Relaxed structures from a DFT study of the fcc Ir(111) / 3.5 F atoms per nm² / fcc Ir(111) junction

They can include metastable forms and reference structures, such as a clean host or a free molecule. Learned potentials proposed many of the starting structures, and made any amorphous part.

The stack (F2Ir87), relaxed in r2SCAN under constraints:
89
Lattice="8.1564 0 0 -4.0782 7.0637 0 0 0 34" pbc="T T F"
Ir 0 1.57 6.5
Ir 2.719 1.57 6.5
Ir 5.438 1.57 6.5
Ir -1.359 3.924 6.5
Ir 1.359 3.924 6.5
Ir 4.078 3.924 6.5
Ir -2.719 6.279 6.5
Ir 0 6.279 6.5
Ir 2.719 6.279 6.5
Ir 1.359 0.785 8.72
Ir 4.078 0.785 8.72
Ir 6.797 0.785 8.72
Ir 0 3.139 8.72
Ir 2.719 3.139 8.72
Ir 5.438 3.139 8.72
Ir -1.359 5.494 8.72
Ir 1.359 5.494 8.72
Ir 4.078 5.494 8.72
Ir 5.434 0.004 10.935
Ir 8.152 0.001 10.915
Ir 1.355 2.353 10.915
Ir 4.074 2.355 10.915
Ir 6.798 2.352 10.914
Ir -0.007 4.708 10.935
Ir 2.712 4.711 10.909
Ir 5.434 4.711 10.915
Ir -1.358 7.061 10.932
Ir 2.706 1.562 13.147
Ir 5.437 1.563 13.141
Ir -1.357 3.925 13.141
Ir 4.088 3.914 13.124
Ir -2.721 6.289 13.147
Ir 0.002 6.274 13.139
Ir -0.008 1.57 13.165
Ir 1.357 3.919 13.157
Ir 2.72 6.278 13.157
Ir 2.776 3.144 15.265
Ir 5.466 3.121 15.333
Ir 4.1 5.436 15.265
Ir 1.365 0.779 15.404
Ir 4.068 0.777 15.386
Ir 6.755 0.767 15.4
Ir -0.009 3.177 15.401
Ir -1.361 5.501 15.387
Ir 1.353 5.494 15.388
F 3.05 3.198 17.326
F 4.182 5.17 17.326
Ir 2.667 0.021 17.586
Ir 5.361 0.024 17.577
Ir 6.73 2.387 17.569
Ir -0.066 4.753 17.577
Ir 8.087 0.115 17.669
Ir 1.219 2.351 17.67
Ir 5.329 1.648 19.741
Ir -1.491 3.97 19.738
Ir -0.076 6.315 19.745
Ir -0.108 1.625 19.81
Ir 2.637 1.61 19.809
Ir 1.291 3.973 19.794
Ir -2.799 6.32 19.808
Ir 2.635 6.307 19.795
Ir 3.984 3.972 19.859
Ir 1.275 0.826 22.032
Ir 3.997 0.822 22.008
Ir 6.704 0.835 22.015
Ir -0.096 3.184 22.015
Ir 2.635 3.182 22.02
Ir 5.346 3.185 22.012
Ir -1.44 5.534 22.007
Ir 1.271 5.538 22.011
Ir 3.994 5.533 22.021
Ir 2.628 0.043 24.21
Ir 5.347 0.043 24.21
Ir 8.066 0.043 24.21
Ir 1.269 2.398 24.21
Ir 3.988 2.398 24.21
Ir 6.706 2.398 24.21
Ir -0.091 4.752 24.21
Ir 2.628 4.752 24.21
Ir 5.347 4.752 24.21
Ir -0.091 1.613 26.43
Ir 2.628 1.613 26.43
Ir 5.347 1.613 26.43
Ir -1.45 3.967 26.43
Ir 1.269 3.967 26.43
Ir 3.988 3.967 26.43
Ir -2.809 6.322 26.43
Ir -0.091 6.322 26.43
Ir 2.628 6.322 26.43

The stack (F2Ir87), relaxed in r2SCAN under constraints:
89
Lattice="8.1564 0 0 -4.0782 7.0637 0 0 0 34" pbc="T T F"
Ir 0 1.57 6.5
Ir 2.719 1.57 6.5
Ir 5.438 1.57 6.5
Ir -1.359 3.924 6.5
Ir 1.359 3.924 6.5
Ir 4.078 3.924 6.5
Ir -2.719 6.279 6.5
Ir 0 6.279 6.5
Ir 2.719 6.279 6.5
Ir 1.359 0.785 8.72
Ir 4.078 0.785 8.72
Ir 6.797 0.785 8.72
Ir 0 3.139 8.72
Ir 2.719 3.139 8.72
Ir 5.438 3.139 8.72
Ir -1.359 5.494 8.72
Ir 1.359 5.494 8.72
Ir 4.078 5.494 8.72
Ir 0 0.003 10.911
Ir -1.354 2.358 10.908
Ir 1.357 2.358 10.911
Ir 4.077 2.356 10.943
Ir -2.717 4.711 10.909
Ir 0.001 4.707 10.909
Ir 2.719 4.712 10.908
Ir -1.363 7.061 10.947
Ir 1.36 7.061 10.942
Ir 2.709 1.567 13.137
Ir 5.447 1.57 13.128
Ir -1.357 3.934 13.148
Ir 4.077 3.926 13.141
Ir -0.003 6.273 13.138
Ir 0.007 1.571 13.154
Ir 1.357 3.927 13.152
Ir -2.728 6.277 13.167
Ir 2.732 6.273 13.162
Ir 4.068 0.779 15.331
Ir 6.793 0.793 15.337
Ir 5.452 3.112 15.312
Ir 4.063 5.454 15.314
Ir 1.343 0.753 15.414
Ir 2.706 3.132 15.354
Ir -0.002 3.15 15.392
Ir -1.392 5.511 15.404
Ir 1.367 5.501 15.376
F 4.39 4.456 17.432
Ir 2.786 0.079 17.548
Ir -1.353 2.401 17.549
Ir 1.331 2.41 17.548
Ir 4.093 2.413 17.54
Ir 0 4.717 17.546
Ir 5.46 0.045 17.557
F 3.299 6.356 17.649
Ir 1.325 0.805 19.696
Ir -0.024 3.193 19.703
Ir 2.699 3.205 19.719
Ir 1.319 5.549 19.739
Ir -1.43 5.559 19.686
Ir 4.034 0.839 19.764
Ir 6.747 0.868 19.783
Ir 5.407 3.194 19.757
Ir 4.01 5.559 19.788
Ir -1.387 3.987 21.95
Ir 1.331 3.983 21.947
Ir 4.048 3.996 21.942
Ir -2.751 6.335 21.939
Ir -0.025 1.628 21.954
Ir 2.684 1.628 21.969
Ir 5.408 1.635 21.977
Ir -0.038 6.336 21.969
Ir 2.686 6.338 21.96
Ir -0.03 0.06 24.154
Ir 2.689 0.06 24.154
Ir 5.408 0.06 24.154
Ir -1.389 2.415 24.154
Ir 1.329 2.415 24.154
Ir 4.048 2.415 24.154
Ir -2.749 4.769 24.154
Ir -0.03 4.769 24.154
Ir 2.689 4.769 24.154
Ir 1.329 0.845 26.374
Ir 4.048 0.845 26.374
Ir 6.767 0.845 26.374
Ir -0.03 3.199 26.374
Ir 2.689 3.199 26.374
Ir 5.408 3.199 26.374
Ir -1.389 5.554 26.374
Ir 1.329 5.554 26.374
Ir 4.048 5.554 26.374

The stack (F2Ir89), relaxed in r2SCAN under constraints:
91
Lattice="8.1564 0 0 -4.0782 7.0637 0 0 0 34" pbc="T T F"
Ir 0 1.57 6.5
Ir 2.719 1.57 6.5
Ir 5.438 1.57 6.5
Ir -1.359 3.924 6.5
Ir 1.359 3.924 6.5
Ir 4.078 3.924 6.5
Ir -2.719 6.279 6.5
Ir 0 6.279 6.5
Ir 2.719 6.279 6.5
Ir 1.359 0.785 8.72
Ir 4.078 0.785 8.72
Ir 6.797 0.785 8.72
Ir 0 3.139 8.72
Ir 2.719 3.139 8.72
Ir 5.438 3.139 8.72
Ir -1.359 5.494 8.72
Ir 1.359 5.494 8.72
Ir 4.078 5.494 8.72
Ir 2.722 0 10.918
Ir 8.151 -0.001 10.918
Ir 1.358 2.356 10.923
Ir 4.079 2.354 10.92
Ir 6.793 2.354 10.919
Ir 0.003 4.71 10.924
Ir 2.714 4.709 10.924
Ir 5.436 4.705 10.92
Ir 1.358 7.061 10.932
Ir -0.015 1.579 13.135
Ir 2.727 1.579 13.136
Ir 5.435 1.567 13.148
Ir -1.362 3.914 13.137
Ir 4.075 3.913 13.138
Ir -2.722 6.236 13.118
Ir 0.004 6.289 13.147
Ir 2.709 6.289 13.147
Ir 1.356 3.92 13.16
Ir 1.357 0.729 15.186
Ir -1.334 5.493 15.338
Ir 4.05 5.494 15.339
Ir 4.057 0.797 15.421
Ir 6.814 0.798 15.422
Ir 0.008 3.13 15.394
Ir 2.707 3.13 15.395
Ir 5.436 3.183 15.396
Ir 1.358 5.515 15.414
F 1.359 0.335 17.23
Ir -1.246 3.962 17.599
Ir 3.964 3.962 17.597
Ir -0.139 1.688 17.744
Ir 2.856 1.689 17.743
Ir 5.437 1.664 17.669
Ir 1.359 3.968 17.66
Ir 0.032 6.352 17.655
Ir 2.684 6.351 17.656
F -2.721 5.418 17.98
Ir -0.02 0.117 19.942
Ir 2.739 0.117 19.943
Ir 5.437 0.097 19.886
Ir 1.36 2.439 19.901
Ir -1.376 2.475 19.915
Ir 4.093 2.475 19.915
Ir -0.013 4.822 19.881
Ir 2.733 4.823 19.881
Ir -2.717 4.856 20.057
Ir 1.36 0.894 22.141
Ir 0.005 3.246 22.142
Ir 2.716 3.245 22.143
Ir 5.438 3.259 22.133
Ir 1.361 5.601 22.14
Ir 4.089 0.902 22.16
Ir 6.789 0.902 22.16
Ir -1.335 5.611 22.159
Ir 4.056 5.609 22.159
Ir 0.001 1.68 24.347
Ir 2.72 1.68 24.347
Ir 5.439 1.68 24.347
Ir -1.358 4.035 24.347
Ir 1.361 4.035 24.347
Ir 4.079 4.035 24.347
Ir -2.718 6.389 24.347
Ir 0.001 6.389 24.347
Ir 2.72 6.389 24.347
Ir 0.001 0.11 26.567
Ir 2.72 0.11 26.567
Ir 5.439 0.11 26.567
Ir -1.358 2.465 26.567
Ir 1.361 2.465 26.567
Ir 4.079 2.465 26.567
Ir -2.718 4.819 26.567
Ir 0.001 4.819 26.567
Ir 2.72 4.819 26.567

The stack (F2Ir86), relaxed in r2SCAN under constraints:
88
Lattice="8.1564 0 0 -4.0782 7.0637 0 0 0 34" pbc="T T F"
Ir 0 1.57 6.5
Ir 2.719 1.57 6.5
Ir 5.438 1.57 6.5
Ir -1.359 3.924 6.5
Ir 1.359 3.924 6.5
Ir 4.078 3.924 6.5
Ir -2.719 6.279 6.5
Ir 0 6.279 6.5
Ir 2.719 6.279 6.5
Ir 1.359 0.785 8.72
Ir 4.078 0.785 8.72
Ir 6.797 0.785 8.72
Ir 0 3.139 8.72
Ir 2.719 3.139 8.72
Ir 5.438 3.139 8.72
Ir -1.359 5.494 8.72
Ir 1.359 5.494 8.72
Ir 4.078 5.494 8.72
Ir 2.714 0.001 10.941
Ir -1.357 2.354 10.915
Ir 1.358 2.361 10.918
Ir 4.079 2.358 10.924
Ir 0 4.71 10.915
Ir 2.722 4.711 10.912
Ir 5.434 4.71 10.915
Ir 1.36 7.059 10.928
Ir 4.071 7.055 10.923
Ir -0.004 1.565 13.126
Ir 2.718 1.569 13.12
Ir 5.439 1.567 13.13
Ir -1.361 3.921 13.127
Ir 1.365 3.922 13.144
Ir 4.085 3.924 13.167
Ir -2.713 6.277 13.168
Ir 0.013 6.271 13.164
Ir 2.721 6.282 13.177
Ir 4.075 0.813 15.341
Ir 2.703 3.134 15.33
Ir 0.021 3.158 15.322
Ir 1.325 0.756 15.363
Ir 6.803 0.768 15.372
Ir 5.43 3.153 15.361
Ir -1.412 5.472 15.364
Ir 1.396 5.453 15.375
Ir 4.072 5.48 15.362
Ir 0.025 1.63 17.468
Ir 2.676 1.555 17.475
Ir 5.397 1.558 17.474
Ir -1.324 3.931 17.472
F 1.795 4.884 17.471
F 4.219 5.524 17.479
Ir -0.153 6.359 17.476
Ir 1.319 0.786 19.591
Ir 4.064 0.815 19.606
Ir 6.801 0.776 19.572
Ir 2.698 3.128 19.638
Ir 0.006 3.15 19.602
Ir 5.428 3.155 19.583
Ir -1.396 5.472 19.596
Ir 1.378 5.47 19.595
Ir 4.069 5.486 19.635
Ir 1.35 2.348 21.841
Ir 4.067 2.355 21.837
Ir 6.789 2.351 21.843
Ir -0.009 4.714 21.828
Ir 2.717 4.71 21.816
Ir 5.42 4.709 21.824
Ir 1.349 7.042 21.807
Ir -1.368 7.061 21.837
Ir 4.067 7.052 21.82
Ir -0.014 1.568 24.023
Ir 2.705 1.568 24.023
Ir 5.424 1.568 24.023
Ir -1.373 3.922 24.023
Ir 1.345 3.922 24.023
Ir 4.064 3.922 24.023
Ir -2.733 6.277 24.023
Ir -0.014 6.277 24.023
Ir 2.705 6.277 24.023
Ir 1.345 0.783 26.243
Ir 4.064 0.783 26.243
Ir 6.783 0.783 26.243
Ir -0.014 3.137 26.243
Ir 2.705 3.137 26.243
Ir 5.424 3.137 26.243
Ir -1.373 5.492 26.243
Ir 1.345 5.492 26.243
Ir 4.064 5.492 26.243

One of the parted halves (F2Ir51), relaxed in r2SCAN with the first 18 atoms held:
53
Lattice="8.1564 0 0 -4.0782 7.0637 0 0 0 34" pbc="T T F"
Ir 0 1.57 6.5
Ir 2.719 1.57 6.5
Ir 5.438 1.57 6.5
Ir -1.359 3.924 6.5
Ir 1.359 3.924 6.5
Ir 4.078 3.924 6.5
Ir -2.719 6.279 6.5
Ir 0 6.279 6.5
Ir 2.719 6.279 6.5
Ir 1.359 0.785 8.72
Ir 4.078 0.785 8.72
Ir 6.797 0.785 8.72
Ir 0 3.139 8.72
Ir 2.719 3.139 8.72
Ir 5.438 3.139 8.72
Ir -1.359 5.494 8.72
Ir 1.359 5.494 8.72
Ir 4.078 5.494 8.72
Ir 2.713 0.005 10.943
Ir 5.439 0.002 10.948
Ir 8.147 0 10.904
Ir -1.353 2.356 10.907
Ir 1.349 2.361 10.906
Ir 4.075 2.354 10.915
Ir -0.004 4.707 10.945
Ir 2.72 4.706 10.907
Ir 5.434 4.701 10.914
Ir 0.005 1.572 13.141
Ir 2.721 1.565 13.138
Ir 5.433 1.579 13.148
Ir -2.727 6.273 13.117
Ir -1.366 3.934 13.163
Ir 1.36 3.933 13.151
Ir 4.077 3.93 13.155
Ir -0.013 6.286 13.159
Ir 2.708 6.275 13.16
Ir 6.806 0.739 15.334
Ir 0.014 3.177 15.327
Ir 1.371 0.768 15.354
Ir 4.087 0.837 15.364
Ir 2.748 3.145 15.362
Ir 5.402 3.169 15.404
Ir 4.091 5.449 15.355
Ir -1.383 5.457 15.43
Ir 1.392 5.461 15.399
Ir 2.804 0.052 17.436
Ir 5.35 0.14 17.44
Ir 6.819 2.296 17.417
Ir -0.003 0.024 17.504
Ir 1.314 2.213 17.506
Ir -0.023 4.729 17.474
F 1.368 3.78 18.852
F 3.946 5.94 19.011

One of the parted halves (F2Ir42), relaxed in r2SCAN with the first 18 atoms held:
44
Lattice="8.1564 0 0 -4.0782 7.0637 0 0 0 34" pbc="T T F"
Ir 2.628 0.043 24.21
Ir 5.347 0.043 24.21
Ir 8.066 0.043 24.21
Ir 1.269 2.398 24.21
Ir 3.988 2.398 24.21
Ir 6.706 2.398 24.21
Ir -0.091 4.752 24.21
Ir 2.628 4.752 24.21
Ir 5.347 4.752 24.21
Ir -0.091 1.613 26.43
Ir 2.628 1.613 26.43
Ir 5.347 1.613 26.43
Ir -1.45 3.967 26.43
Ir 1.269 3.967 26.43
Ir 3.988 3.967 26.43
Ir -2.809 6.322 26.43
Ir -0.091 6.322 26.43
Ir 2.628 6.322 26.43
F 0.943 5.775 16.113
F 2.628 3.184 16.585
Ir 1.249 2.349 17.586
Ir 5.411 0.059 17.678
Ir -0.033 0.15 17.706
Ir -1.312 2.383 17.71
Ir -0.183 4.767 17.664
Ir -1.525 7.004 17.715
Ir 5.338 1.635 19.733
Ir -0.029 1.635 19.798
Ir 2.688 1.656 19.759
Ir -1.469 3.992 19.771
Ir 1.324 3.982 19.772
Ir -2.804 6.259 19.799
Ir -0.063 6.333 19.781
Ir 2.655 6.281 19.763
Ir 4.017 3.961 19.855
Ir 1.257 0.829 22.009
Ir 3.988 0.836 21.995
Ir 6.702 0.832 22.023
Ir -0.099 3.165 22.008
Ir 2.624 3.177 22.003
Ir 5.346 3.186 22.037
Ir -1.444 5.535 22.018
Ir 1.275 5.529 22.007
Ir 3.989 5.544 22.001

One of the parted halves (FIr51), relaxed in r2SCAN with the first 18 atoms held:
52
Lattice="8.1564 0 0 -4.0782 7.0637 0 0 0 34" pbc="T T F"
Ir 0 1.57 6.5
Ir 2.719 1.57 6.5
Ir 5.438 1.57 6.5
Ir -1.359 3.924 6.5
Ir 1.359 3.924 6.5
Ir 4.078 3.924 6.5
Ir -2.719 6.279 6.5
Ir 0 6.279 6.5
Ir 2.719 6.279 6.5
Ir 1.359 0.785 8.72
Ir 4.078 0.785 8.72
Ir 6.797 0.785 8.72
Ir 0 3.139 8.72
Ir 2.719 3.139 8.72
Ir 5.438 3.139 8.72
Ir -1.359 5.494 8.72
Ir 1.359 5.494 8.72
Ir 4.078 5.494 8.72
Ir 2.713 0.003 10.942
Ir 5.438 0.002 10.944
Ir 1.349 2.358 10.906
Ir 4.086 2.36 10.917
Ir 6.797 2.354 10.91
Ir -0.001 4.705 10.946
Ir 2.721 4.705 10.908
Ir 5.435 4.712 10.907
Ir 4.07 7.06 10.908
Ir 0.008 1.568 13.143
Ir 2.723 1.585 13.122
Ir 4.076 3.926 13.142
Ir -2.712 6.284 13.147
Ir 5.429 1.569 13.154
Ir -1.367 3.927 13.153
Ir 1.36 3.936 13.162
Ir -0.007 6.287 13.161
Ir 2.711 6.271 13.153
Ir 1.368 0.74 15.335
Ir 6.771 0.738 15.331
Ir -0.017 3.169 15.32
Ir 4.095 0.829 15.402
Ir 2.768 3.15 15.382
Ir 5.392 3.154 15.394
Ir -1.4 5.468 15.377
Ir 1.397 5.467 15.412
Ir 4.077 5.452 15.36
Ir 2.758 0.014 17.443
Ir -1.31 2.301 17.431
Ir 1.3 2.357 17.403
Ir 5.324 0.023 17.48
Ir 0.167 0.08 17.538
Ir -0.087 4.657 17.453
F 2.85 6.291 18.773

One of the parted halves (FIr36), relaxed in r2SCAN with the first 18 atoms held:
37
Lattice="8.1564 0 0 -4.0782 7.0637 0 0 0 34" pbc="T T F"
Ir 2.628 0.043 24.21
Ir 5.347 0.043 24.21
Ir 8.066 0.043 24.21
Ir 1.269 2.398 24.21
Ir 3.988 2.398 24.21
Ir 6.706 2.398 24.21
Ir -0.091 4.752 24.21
Ir 2.628 4.752 24.21
Ir 5.347 4.752 24.21
Ir -0.091 1.613 26.43
Ir 2.628 1.613 26.43
Ir 5.347 1.613 26.43
Ir -1.45 3.967 26.43
Ir 1.269 3.967 26.43
Ir 3.988 3.967 26.43
Ir -2.809 6.322 26.43
Ir -0.091 6.322 26.43
Ir 2.628 6.322 26.43
F 3.998 3.974 17.845
Ir 3.992 3.97 19.786
Ir -0.086 6.324 19.845
Ir -0.086 1.615 19.851
Ir 2.623 1.59 19.856
Ir 5.36 1.59 19.856
Ir -1.421 3.969 19.856
Ir 1.246 3.974 19.856
Ir -2.793 6.346 19.856
Ir 2.616 6.345 19.856
Ir 1.272 0.83 22.038
Ir 3.99 0.833 22.029
Ir 6.71 0.83 22.038
Ir -0.087 3.184 22.038
Ir 2.647 3.193 21.997
Ir 5.336 3.192 21.997
Ir -1.45 5.537 22.028
Ir 1.274 5.536 22.029
Ir 3.99 5.523 21.997

One of the parted halves (F2Ir51), relaxed in r2SCAN with the first 18 atoms held:
53
Lattice="8.1564 0 0 -4.0782 7.0637 0 0 0 34" pbc="T T F"
Ir 0 1.57 6.5
Ir 2.719 1.57 6.5
Ir 5.438 1.57 6.5
Ir -1.359 3.924 6.5
Ir 1.359 3.924 6.5
Ir 4.078 3.924 6.5
Ir -2.719 6.279 6.5
Ir 0 6.279 6.5
Ir 2.719 6.279 6.5
Ir 1.359 0.785 8.72
Ir 4.078 0.785 8.72
Ir 6.797 0.785 8.72
Ir 0 3.139 8.72
Ir 2.719 3.139 8.72
Ir 5.438 3.139 8.72
Ir -1.359 5.494 8.72
Ir 1.359 5.494 8.72
Ir 4.078 5.494 8.72
Ir 2.716 0.003 10.943
Ir 5.442 0.004 10.945
Ir 1.349 2.35 10.911
Ir 4.084 2.361 10.913
Ir 6.794 2.357 10.909
Ir -2.719 4.71 10.906
Ir 0 4.707 10.943
Ir 2.726 4.712 10.913
Ir 4.077 7.062 10.909
Ir 0.012 1.579 13.141
Ir 2.732 1.582 13.134
Ir -1.354 3.931 13.147
Ir 1.375 3.933 13.134
Ir -2.712 6.283 13.147
Ir 5.429 1.572 13.158
Ir 4.08 3.928 13.154
Ir 0 6.281 13.155
Ir 2.714 6.274 13.158
Ir 1.345 0.727 15.329
Ir 6.757 0.765 15.328
Ir -0.061 3.16 15.329
Ir 4.09 0.817 15.404
Ir 2.749 3.16 15.373
Ir 5.394 3.157 15.381
Ir -1.399 5.475 15.371
Ir 1.39 5.493 15.405
Ir 4.069 5.451 15.38
Ir 2.675 0.088 17.442
Ir 1.291 2.319 17.382
Ir 0.051 4.632 17.442
Ir 0.103 0.048 17.506
Ir -1.271 2.425 17.505
Ir 1.114 6.926 17.548
F 5.466 1.677 18.752
F 2.824 6.255 18.75

One of the parted halves (Ir36), relaxed in r2SCAN with the first 18 atoms held:
36
Lattice="8.1564 0 0 -4.0782 7.0637 0 0 0 34" pbc="T T F"
Ir 2.628 0.043 24.21
Ir 5.347 0.043 24.21
Ir 8.066 0.043 24.21
Ir 1.269 2.398 24.21
Ir 3.988 2.398 24.21
Ir 6.706 2.398 24.21
Ir -0.091 4.752 24.21
Ir 2.628 4.752 24.21
Ir 5.347 4.752 24.21
Ir -0.091 1.613 26.43
Ir 2.628 1.613 26.43
Ir 5.347 1.613 26.43
Ir -1.45 3.967 26.43
Ir 1.269 3.967 26.43
Ir 3.988 3.967 26.43
Ir -2.809 6.322 26.43
Ir -0.091 6.322 26.43
Ir 2.628 6.322 26.43
Ir -0.09 1.612 19.848
Ir 2.628 1.613 19.848
Ir 5.348 1.613 19.847
Ir -1.449 3.968 19.848
Ir 1.27 3.967 19.848
Ir 3.988 3.967 19.848
Ir -2.808 6.322 19.848
Ir -0.09 6.322 19.848
Ir 2.629 6.322 19.848
Ir 1.27 0.828 22.025
Ir 3.989 0.828 22.025
Ir 6.707 0.828 22.025
Ir -0.09 3.183 22.025
Ir 2.629 3.183 22.025
Ir 5.348 3.183 22.025
Ir -1.449 5.538 22.025
Ir 1.27 5.537 22.025
Ir 3.989 5.538 22.025

One of the parted halves (F2Ir42), relaxed in r2SCAN with the first 18 atoms held:
44
Lattice="8.1564 0 0 -4.0782 7.0637 0 0 0 34" pbc="T T F"
Ir 2.628 0.043 24.21
Ir 5.347 0.043 24.21
Ir 8.066 0.043 24.21
Ir 1.269 2.398 24.21
Ir 3.988 2.398 24.21
Ir 6.706 2.398 24.21
Ir -0.091 4.752 24.21
Ir 2.628 4.752 24.21
Ir 5.347 4.752 24.21
Ir -0.091 1.613 26.43
Ir 2.628 1.613 26.43
Ir 5.347 1.613 26.43
Ir -1.45 3.967 26.43
Ir 1.269 3.967 26.43
Ir 3.988 3.967 26.43
Ir -2.809 6.322 26.43
Ir -0.091 6.322 26.43
Ir 2.628 6.322 26.43
F -1.343 7.056 15.751
F 5.342 3.193 16.588
Ir 6.736 2.386 17.587
Ir 2.597 0.065 17.66
Ir 7.996 0.165 17.714
Ir 1.133 2.394 17.713
Ir 0.083 4.751 17.696
Ir 1.353 6.96 17.697
Ir 2.644 1.63 19.743
Ir -2.819 6.299 19.74
Ir -0.154 1.651 19.802
Ir 5.296 1.661 19.764
Ir -1.515 3.989 19.766
Ir 1.31 3.993 19.806
Ir -0.141 6.349 19.755
Ir 2.628 6.275 19.804
Ir 3.972 3.976 19.853
Ir 1.272 0.827 22.022
Ir 3.991 0.834 22.004
Ir 6.719 0.834 22.011
Ir -0.089 3.17 22.011
Ir 2.619 3.186 22.01
Ir 5.35 3.183 22.008
Ir -1.454 5.531 22.002
Ir 1.269 5.538 22.024
Ir 3.981 5.545 22.011

One of the parted halves (FIr51), relaxed in r2SCAN with the first 18 atoms held:
52
Lattice="8.1564 0 0 -4.0782 7.0637 0 0 0 34" pbc="T T F"
Ir 0 1.57 6.5
Ir 2.719 1.57 6.5
Ir 5.438 1.57 6.5
Ir -1.359 3.924 6.5
Ir 1.359 3.924 6.5
Ir 4.078 3.924 6.5
Ir -2.719 6.279 6.5
Ir 0 6.279 6.5
Ir 2.719 6.279 6.5
Ir 1.359 0.785 8.72
Ir 4.078 0.785 8.72
Ir 6.797 0.785 8.72
Ir 0 3.139 8.72
Ir 2.719 3.139 8.72
Ir 5.438 3.139 8.72
Ir -1.359 5.494 8.72
Ir 1.359 5.494 8.72
Ir 4.078 5.494 8.72
Ir 2.713 0.002 10.942
Ir 5.437 0 10.946
Ir 8.145 0.004 10.907
Ir 6.794 2.35 10.91
Ir 1.358 2.358 10.908
Ir 4.074 2.354 10.91
Ir -0.003 4.703 10.945
Ir 2.721 4.707 10.908
Ir 5.436 4.698 10.915
Ir 0.005 1.565 13.142
Ir 2.719 1.556 13.148
Ir 4.072 3.923 13.142
Ir -2.732 6.266 13.12
Ir 5.429 1.573 13.153
Ir -1.364 3.928 13.154
Ir 1.362 3.933 13.154
Ir -0.011 6.279 13.161
Ir 2.711 6.271 13.16
Ir 1.398 0.798 15.335
Ir 6.76 0.782 15.321
Ir 0.023 3.183 15.327
Ir 4.079 0.827 15.387
Ir 2.755 3.158 15.363
Ir 5.399 3.169 15.396
Ir 4.092 5.445 15.378
Ir -1.39 5.455 15.39
Ir 1.399 5.47 15.409
Ir -0.03 0.06 17.409
Ir -1.289 2.343 17.429
Ir -1.382 7.001 17.443
Ir 5.455 0.077 17.455
Ir 1.374 2.178 17.529
Ir -0.084 4.812 17.481
F 1.417 3.815 18.759

One of the parted halves (FIr36), relaxed in r2SCAN with the first 18 atoms held:
37
Lattice="8.1564 0 0 -4.0782 7.0637 0 0 0 34" pbc="T T F"
Ir 2.628 0.043 24.21
Ir 5.347 0.043 24.21
Ir 8.066 0.043 24.21
Ir 1.269 2.398 24.21
Ir 3.988 2.398 24.21
Ir 6.706 2.398 24.21
Ir -0.091 4.752 24.21
Ir 2.628 4.752 24.21
Ir 5.347 4.752 24.21
Ir -0.091 1.613 26.43
Ir 2.628 1.613 26.43
Ir 5.347 1.613 26.43
Ir -1.45 3.967 26.43
Ir 1.269 3.967 26.43
Ir 3.988 3.967 26.43
Ir -2.809 6.322 26.43
Ir -0.091 6.322 26.43
Ir 2.628 6.322 26.43
F 1.281 3.975 17.845
Ir 1.274 3.971 19.786
Ir -2.804 6.325 19.845
Ir -0.095 1.59 19.856
Ir 2.643 1.591 19.856
Ir 5.352 1.616 19.851
Ir -1.472 3.975 19.856
Ir 4.018 3.97 19.856
Ir -0.102 6.345 19.856
Ir 2.646 6.347 19.856
Ir 1.272 0.833 22.029
Ir 3.992 0.831 22.038
Ir 6.71 0.83 22.038
Ir -0.071 3.194 21.997
Ir 2.618 3.192 21.997
Ir 5.351 3.184 22.038
Ir -1.444 5.537 22.029
Ir 1.272 5.524 21.997
Ir 3.988 5.537 22.028

One of the parted halves (F2Ir51, net moment 1.6 μB), relaxed in r2SCAN with the first 18 atoms held:
53
Lattice="8.1564 0 0 -4.0782 7.0637 0 0 0 34" pbc="T T F"
Ir 0 1.57 6.5
Ir 2.719 1.57 6.5
Ir 5.438 1.57 6.5
Ir -1.359 3.924 6.5
Ir 1.359 3.924 6.5
Ir 4.078 3.924 6.5
Ir -2.719 6.279 6.5
Ir 0 6.279 6.5
Ir 2.719 6.279 6.5
Ir 1.359 0.785 8.72
Ir 4.078 0.785 8.72
Ir 6.797 0.785 8.72
Ir 0 3.139 8.72
Ir 2.719 3.139 8.72
Ir 5.438 3.139 8.72
Ir -1.359 5.494 8.72
Ir 1.359 5.494 8.72
Ir 4.078 5.494 8.72
Ir 2.716 0.002 10.943
Ir 5.443 0.003 10.945
Ir 1.35 2.349 10.911
Ir 4.085 2.36 10.913
Ir 6.794 2.356 10.909
Ir -2.719 4.709 10.907
Ir 0 4.705 10.943
Ir 2.727 4.711 10.912
Ir 4.078 7.06 10.909
Ir 0.012 1.576 13.142
Ir 2.732 1.58 13.135
Ir -1.354 3.93 13.148
Ir 1.376 3.93 13.134
Ir -2.711 6.281 13.147
Ir 5.43 1.569 13.158
Ir 4.08 3.925 13.153
Ir 0 6.278 13.156
Ir 2.714 6.272 13.158
Ir 1.347 0.725 15.331
Ir 6.758 0.761 15.326
Ir -0.057 3.158 15.33
Ir 4.092 0.815 15.406
Ir 2.749 3.156 15.371
Ir 5.398 3.152 15.376
Ir -1.398 5.471 15.376
Ir 1.392 5.489 15.405
Ir 4.069 5.453 15.373
Ir 2.681 0.087 17.443
Ir 1.298 2.319 17.387
Ir 0.056 4.63 17.444
Ir 0.105 0.048 17.509
Ir -1.268 2.422 17.507
Ir 1.12 6.922 17.549
F 5.47 1.672 18.758
F 2.824 6.251 18.752
